Relaxed structures: amorphous Hf55Al40Nb5 oxide

A learned potential made each cell by melting and quenching, and DFT then relaxed it at 0 K.

A cell of the glass, with its volume free (Al14Hf19Nb2O64), relaxed in r2SCAN+rVV10:
99
Lattice="10.5883 0 0 0 10.5883 0 0 0 10.5883" pbc="T T T"
Hf 10.536 4.955 0.135
Hf 1.628 10.434 0.108
O 6.645 5.462 0.19
O 9.55 6.53 0.303
O 4.89 0.28 0.426
O 7.52 0.585 0.803
Al 2.689 7.693 0.892
O 8.341 8.783 0.883
O 0.348 8.903 0.984
Hf 3.527 4.701 1.096
O 4.147 6.655 1.347
O 1.666 6.313 1.361
O 5.645 8.808 1.44
O 1.913 1.051 1.651
O 9.049 2.255 1.693
Al 6.654 5.432 1.927
O 2.984 9.072 1.978
O 0.023 4.337 2.063
O 5.305 4.402 2.318
Hf 4.643 10.508 2.425
Al 7.834 1.07 2.523
O 4.451 1.963 2.637
Al 5.073 7.623 2.566
Hf 9.608 8.838 2.639
O 2.558 4.052 2.723
O 8.148 5.072 2.689
Al 9.148 3.615 2.785
O 6.437 6.719 3.104
O 9.153 0.114 3.192
O 6.469 0.101 3.324
Hf 2.365 2.04 3.255
Al 5.611 3.031 3.341
Hf 1.101 5.634 3.256
O 7.356 2.623 3.44
O 10.06 6.904 3.397
O 4.824 8.821 3.879
O 3.186 0.323 4.004
O 2.559 6.948 3.99
O 0.547 9.384 3.957
O 0.526 2.028 4.098
O 8.073 8.49 4.076
Hf 2.51 9.027 4.087
Hf 8.236 6.462 4.319
O 9.488 3.955 4.491
Al 6.535 9.357 4.644
Hf 10.121 0.304 5.041
O 5.521 3.207 5.097
O 1.267 5.123 5.272
O 2.813 2.934 5.439
Hf 7.756 3.281 5.562
O 7.218 5.308 5.64
O 8.553 1.369 5.734
O 4.553 5.596 5.743
Hf 0.512 3.255 5.814
O 6.331 8.01 5.975
O 2.663 8.682 5.977
Hf 2.733 6.583 6.093
O 6.468 10.462 6.128
O 0.846 1.136 6.309
Nb 4.211 3.705 6.427
O 9.414 6.694 6.374
O 9.951 9.585 6.598
O 9.417 3.757 6.867
Hf 6.014 6.356 7.041
Al 10.303 7.959 7.205
Al 7.347 1.007 7.265
O 6.951 2.739 7.315
O 2.88 4.948 7.396
O 1.372 7.409 7.524
Hf 5.454 9.295 7.485
Al 9.329 5.342 7.559
O 4.176 7.5 7.578
Hf 2.337 1.158 7.667
O 4.155 2.249 7.695
O 1.298 2.947 7.81
O 3.683 10.138 7.783
O 5.366 4.685 8.098
Al 2.582 8.675 8.084
O 7.715 5.615 8.235
O 8.662 0.747 8.425
O 1.297 10.094 8.399
Al 10.086 10.306 8.368
Al 1.695 4.459 8.546
O 0.156 5.338 8.628
O 6.134 0.31 8.675
O 9.726 8.57 8.828
O 6.406 8.286 8.921
Nb 6.761 4.304 9.366
Hf 4.791 1.715 9.65
O 2.747 1.278 9.674
O 6.801 2.504 9.926
O 8.976 3.803 9.999
O 2.603 8.568 9.954
O 10.429 0.583 10.093
Hf 8.765 1.802 10.32
O 1.979 4.429 10.268
O 4.57 3.569 10.392
Al 9.676 8.167 10.501
Hf 6.621 9.544 10.527

A cell of the glass, with its volume free (Al15Hf20NbO65), relaxed in r2SCAN+rVV10:
101
Lattice="10.6283 0 0 0 10.6283 0 0 0 10.6283" pbc="T T T"
Al 3.962 2.088 0.338
O 7.363 3.177 0.403
O 3.984 6.642 0.441
O 10.314 2.019 0.534
O 9.518 4.77 0.505
O 4.323 9.299 0.517
O 2.257 1.77 0.562
O 4.81 3.668 0.641
O 6.709 5.887 0.628
Al 5.594 7.288 0.7
Al 3.48 4.949 0.871
O 1.312 9.572 0.885
O 1.511 7.068 1.262
O 8.081 9.086 1.365
O 4.938 1.244 1.569
Hf 0.272 5.533 1.733
Hf 6.193 10.139 1.777
O 1.997 4.313 1.87
Hf 6.434 4.331 1.957
O 9.716 7.072 2.157
O 6.038 8.067 2.245
Hf 1.246 2.429 2.364
O 4.674 5.208 2.446
Hf 0.554 8.463 2.531
O 7.594 5.746 2.916
O 7.408 0.439 3.04
O 2.564 1.06 2.98
Hf 7.973 7.755 3.077
Al 4.269 1.102 3.184
O 10.605 1.107 3.193
O 10.342 4.4 3.343
O 7.338 3.318 3.505
O 9.552 9.117 3.592
O 4.839 10.138 3.57
O 1.183 6.747 3.816
O 1.734 9.366 3.89
Al 4.478 5.632 4.109
Hf 9.016 0.371 4.204
O 4.557 2.44 4.256
O 4.078 7.34 4.32
O 1.677 2.783 4.478
Hf 8.526 4.78 4.467
Al 5.116 8.784 4.627
O 6.845 8.518 4.74
Hf 1.651 0.629 4.823
O 3.207 4.723 4.802
Hf 1.18 4.847 4.999
O 5.879 5.057 4.999
O 8.672 6.749 4.984
Hf 6.337 2.708 5.213
Hf 2.262 7.882 5.195
O 8.121 1.682 5.504
O 10.604 0.72 5.746
Al 3.289 3.063 5.655
O 10.039 4.435 5.875
O 8.69 9.905 6.027
O 3.065 1.166 6.243
O 4.044 8.911 6.184
O 5.907 0.976 6.268
O 7.632 4.04 6.312
O 1.585 6.441 6.34
O 1.671 9.51 6.431
Hf 7.991 7.977 6.453
O 4.871 3.269 6.741
O 2.055 3.831 6.821
O 6.106 7.313 6.963
Hf 6.004 5.244 7.07
Nb 7.695 0.721 7.226
Al 9.223 4.558 7.417
Al 4.483 7.679 7.449
O 9.909 8.194 7.385
Hf 10.52 10.143 7.405
Al 3.062 10.273 7.383
O 4.027 5.99 7.499
Al 5.012 1.673 7.724
O 8.094 6.046 7.696
O 9.333 1.155 7.956
O 7.42 9.573 8.041
Hf 2.12 5.3 8.161
O 4.545 0.048 8.291
O 10.623 5.42 8.281
O 6.74 1.947 8.431
O 1.662 0.133 8.584
Al 10.456 7.123 8.662
O 3.802 8.495 8.802
O 8.796 3.756 8.941
O 6.252 4.669 8.972
O 1.495 7.372 9.101
O 4.496 2.297 9.329
Al 5.185 9.569 9.572
O 9.945 9.974 9.563
Al 6.075 3.092 9.729
Hf 8.007 5.58 9.772
O 9.109 7.303 9.838
O 2.593 4.717 9.948
O 6.291 8.028 9.851
Hf 8.121 9.149 10.024
Hf 0.817 0.494 10.358
O 6.553 10.509 10.41
Al 9.114 3.117 10.547
Hf 2.678 8.118 10.574

A cell of the glass, with its volume free (Al14Hf20Nb2O66), relaxed in r2SCAN+rVV10:
102
Lattice="10.6489 0 0 0 10.6489 0 0 0 10.6489" pbc="T T T"
O 8.736 0.325 0.129
Hf 6.79 0.595 0.212
O 1.707 2.37 0.247
O 6.845 2.558 0.273
O 4.773 5.552 0.296
O 5.464 9.616 0.322
Hf 8.369 3.959 0.429
O 0.487 10.479 0.413
Al 0.24 6.282 0.627
Hf 5.045 7.49 0.657
O 7.125 7.517 0.84
O 2.856 10.646 0.99
Hf 5.319 3.645 1.278
O 3.293 3.802 1.325
Al 9.968 0.892 1.369
O 4.693 1.622 1.401
Hf 1.579 8.941 1.378
O 9.477 2.613 1.469
O 0.169 4.792 1.784
O 7.037 4.483 1.987
O 3.581 8.353 2.011
Hf 2.696 1.96 2.068
O 0.255 7.356 2.052
O 6.605 0.267 2.301
Hf 4.597 10.346 2.267
O 0.682 1.427 2.539
Al 7.35 7.386 2.543
Al 0.17 3.206 2.66
O 5.598 6.915 2.706
O 9.351 0.005 2.804
O 1.214 9.607 3.084
O 8.371 6.169 3.248
O 1.93 3.261 3.448
O 4.939 3.828 3.37
Hf 10.32 5.963 3.417
Al 7.798 10.454 3.473
O 3.529 0.635 3.645
O 2.38 6.002 3.571
O 7.569 8.744 3.555
Al 0.147 0.094 3.884
Hf 3.816 7.322 3.875
O 10.074 3.972 4.1
Hf 6.482 5.137 4.057
O 4.999 9.197 4.335
Hf 3.199 4.38 4.518
O 4.601 5.814 4.914
O 10.187 1.352 4.983
O 2.622 8.441 5.114
Al 6.635 8.78 5.13
O 0.038 6.773 5.192
O 6.766 6.981 5.211
O 7.354 10.548 5.198
O 7.364 4.179 5.465
O 0.133 9.648 5.466
Al 9.831 3.039 5.586
Al 0.984 8.168 5.748
Nb 3.681 10.161 5.687
O 1.832 4.877 6.03
O 2.249 0.527 6.101
O 3.691 3.138 6.416
O 5.081 0.623 6.57
Al 0.381 5.719 6.632
O 0.639 2.625 6.715
Hf 0.265 0.569 6.82
O 8.68 2.308 6.814
O 9.743 4.516 6.811
Al 6.576 6.875 6.95
Hf 7.422 0.742 7.049
O 6.318 8.689 6.972
Al 2.077 3.576 7.194
O 1.027 7.255 7.34
O 3.702 9.094 7.27
O 5.816 5.338 7.426
Hf 7.677 4.241 7.528
O 9.133 10.469 7.603
O 6.358 2.55 7.731
O 8.105 6.357 7.7
Nb 4.515 2.117 7.869
Al 10.376 3.135 8.304
O 1.178 9.949 8.404
O 2.61 2.466 8.526
O 1.041 4.364 8.563
O 3.401 5.656 8.674
Hf 5.107 9.316 8.692
O 6.609 0.114 8.859
O 0.145 1.444 8.86
O 4.007 0.548 8.999
Hf 2.15 7.233 9.039
Al 5.185 5.3 9.107
O 8.922 3.496 9.169
O 5.797 7.361 9.241
O 8.552 8.601 9.355
Hf 9.97 9.853 9.428
O 4.614 3.499 9.461
Hf 2.025 0.763 9.71
O 6.946 4.929 9.676
Hf 7.881 6.851 9.676
O 3.527 8.335 9.923
Hf 2.65 4.129 10.082
O 0.573 8.005 10.242
O 9.31 5.823 10.642
O 1.819 5.926 10.608

A cell of the glass, with its volume free (Al14Hf19Nb2O64), relaxed in r2SCAN+rVV10:
99
Lattice="10.6365 0 0 0 10.6365 0 0 0 10.6365" pbc="T T T"
Al 6.132 8.024 0.174
O 5.216 6.224 0.406
Hf 3.088 7.218 0.393
Hf 2.205 3.504 0.469
O 6.241 3.5 0.641
O 9.859 7.506 0.555
O 4.504 8.731 0.609
Hf 4.933 0.067 0.688
O 0.599 0.417 1.103
Nb 9.355 0.99 1.076
O 2.813 5.323 1.13
Al 7.753 3.65 1.543
O 8.37 5.343 1.728
O 7.055 7.889 1.701
Al 1.74 9.734 1.75
O 8.774 10.016 1.744
Hf 4.852 4.682 1.782
O 3.655 3.01 1.925
O 3.203 0.238 1.988
O 0.932 2.931 1.997
Al 9.443 8.395 2.057
O 8.757 2.33 2.216
O 2.587 8.133 2.156
O 6.045 10.618 2.322
O 0.339 9.111 2.726
Al 6.506 8.956 2.902
Al 3.424 1.674 3.043
O 6.671 4.076 3.054
O 4.417 5.952 3.273
O 9.055 7.461 3.516
O 10.349 4.597 3.795
Hf 8.453 5.473 3.787
O 4.933 1.908 3.939
Nb 0.639 2.842 3.858
Hf 3.479 7.574 3.922
O 4.989 8.881 3.865
O 2.127 1.644 4.242
O 1.416 6.956 4.28
Al 0.778 8.593 4.323
O 7.353 9.434 4.434
Al 6.261 3.126 4.534
Hf 5.756 0.175 4.641
O 9.998 1.829 4.723
O 2.279 9.431 4.782
Al 0.679 5.585 5.05
O 7.162 6.446 5.026
O 1.695 4.047 5.143
O 7.06 1.616 5.226
O 8.016 3.919 5.272
Hf 8.386 8.053 5.519
O 5.452 4.257 5.574
O 9.71 6.175 5.596
O 10.297 8.938 5.602
O 3.472 6.929 5.874
O 4.586 0.039 6.157
Al 4.433 5.503 6.153
Hf 8.688 2.227 6.293
Hf 2.647 10.607 6.375
Hf 7.241 5.242 6.82
O 1.02 5.71 6.953
O 10.583 2.934 7.134
Hf 1.877 3.664 7.182
O 8.478 9.459 7.176
O 5.589 6.175 7.295
O 8.3 6.877 7.319
Al 10.27 9.487 7.319
Al 10.04 6.419 7.425
O 2.972 1.994 7.492
O 3.388 4.982 7.535
O 0.776 0.185 7.556
O 2.713 9.105 7.608
O 8.262 3.63 7.776
Hf 2.442 7.151 7.781
O 7.875 1.224 7.984
O 0.226 7.934 8.007
O 5.456 3.328 8.198
Al 4.068 2.325 8.959
Hf 9.999 3.549 9.008
O 9.817 5.608 9.033
Hf 4.991 5.306 9.075
O 3.945 7.081 9.099
Hf 7.917 10.067 9.057
O 1.336 3.878 9.228
O 6.987 5.113 9.198
Hf 6.96 2.741 9.385
O 9.922 9.718 9.473
Hf 1.131 0.397 9.651
O 1.572 6.854 9.736
O 7.519 7.684 9.735
O 5.314 1.403 9.813
Al 0.297 8.119 9.902
O 10.384 1.801 9.965
O 3.878 3.842 9.998
O 2.696 1.563 10.097
O 6.281 9.721 10.104
Hf 8.418 6.07 10.416
O 7.939 1.056 10.455
O 8.629 3.694 10.498
O 1.686 9.204 10.565

A cell of the glass, with its volume free (Al14Hf20Nb2O66), relaxed in r2SCAN+rVV10:
102
Lattice="10.6896 0 0 0 10.6896 0 0 0 10.6896" pbc="T T T"
Al 7.338 5.419 0.019
Al 10.32 6.121 0.145
Hf 4.311 2.99 0.449
O 10.279 4.325 0.549
Hf 2.516 6.119 0.481
O 8.415 1.31 0.593
O 6.229 2.329 0.559
Hf 1.889 0.767 1.136
O 7.052 8.703 1.141
Al 5.837 9.89 1.249
O 0.645 6.906 1.387
O 10.42 10.428 1.38
O 4.138 9.367 1.567
O 6.96 5.757 1.725
O 3.14 2.164 1.888
Al 7.307 1.75 2.003
O 1.984 4.557 2.041
Al 0.336 3.852 2.117
O 4.635 4.144 2.171
Al 7.397 7.435 2.224
O 3.127 6.958 2.266
Hf 10.66 8.687 2.389
O 6.151 0.418 2.513
O 0.569 2.176 2.496
O 9.072 7.554 2.769
Al 6.108 4.724 2.918
O 1.782 10.303 2.867
O 7.132 3.293 3.017
Al 3.247 3.476 3.125
O 10.534 5.019 3.317
Hf 3.181 8.798 3.285
O 8.447 1.317 3.394
Hf 1.631 6.069 3.598
Hf 10.307 0.844 3.662
O 1.303 8.04 3.726
O 6.725 7.73 3.803
O 9.829 9.582 4.045
Al 5.964 0.114 4.274
O 3.35 2.146 4.38
O 3.017 4.78 4.372
O 5.762 5.192 4.547
O 4.419 9.961 4.562
Hf 8.354 8.21 4.777
Hf 7.741 2.687 4.929
O 9.769 3.162 4.936
O 3.538 7.559 4.973
Al 10.07 4.944 5.056
O 7.243 9.903 5.066
O 6.222 1.5 5.33
O 8.73 6.172 5.35
O 0.581 1.102 5.405
O 0.817 5.94 5.476
Hf 4.259 5.695 5.667
Nb 2.46 1.374 5.768
O 8.755 1.36 6.324
Hf 4.021 9.061 6.431
O 2.368 10.16 6.363
O 1.692 2.99 6.466
O 7.579 3.89 6.574
O 9.995 4.518 6.946
O 8.333 8.733 6.904
Hf 10.399 2.411 6.997
O 4.707 4.171 6.961
Al 8.439 5.541 7.002
Hf 7.486 10.67 6.99
O 4.754 7.249 7.143
O 5.5 10.256 7.207
O 3.466 1.621 7.417
O 2.728 5.458 7.429
O 1.337 7.941 7.478
Hf 0.793 6.039 7.571
O 6.893 5.899 7.881
O 9.504 6.654 7.988
Hf 6.299 3.889 8.106
O 0.365 0.592 8.166
Hf 2.944 3.614 8.153
O 6.721 1.704 8.439
Hf 1.442 9.614 8.434
O 0.928 3.65 8.648
O 3.531 9.584 8.562
Hf 4.784 0.811 8.785
Nb 5.349 6.934 8.911
Hf 8.631 8.236 8.858
O 8.252 10.32 8.929
O 9.334 2.253 9.054
O 4.739 2.934 9.108
O 6.578 8.143 9.265
O 10.357 9.028 9.573
O 1.009 6.185 9.733
O 7.686 3.979 9.785
Al 10.604 3.151 9.934
Al 7.632 2.207 9.961
O 5.664 5.399 9.994
Hf 9.83 0.315 10.086
O 3.092 4.429 10.227
O 3.832 7.437 10.16
O 3.371 1.296 10.31
O 5.31 10.231 10.284
Al 3.727 9.268 10.425
O 8.666 6.606 10.494
O 0.605 1.728 10.635
O 2.003 9.735 10.562
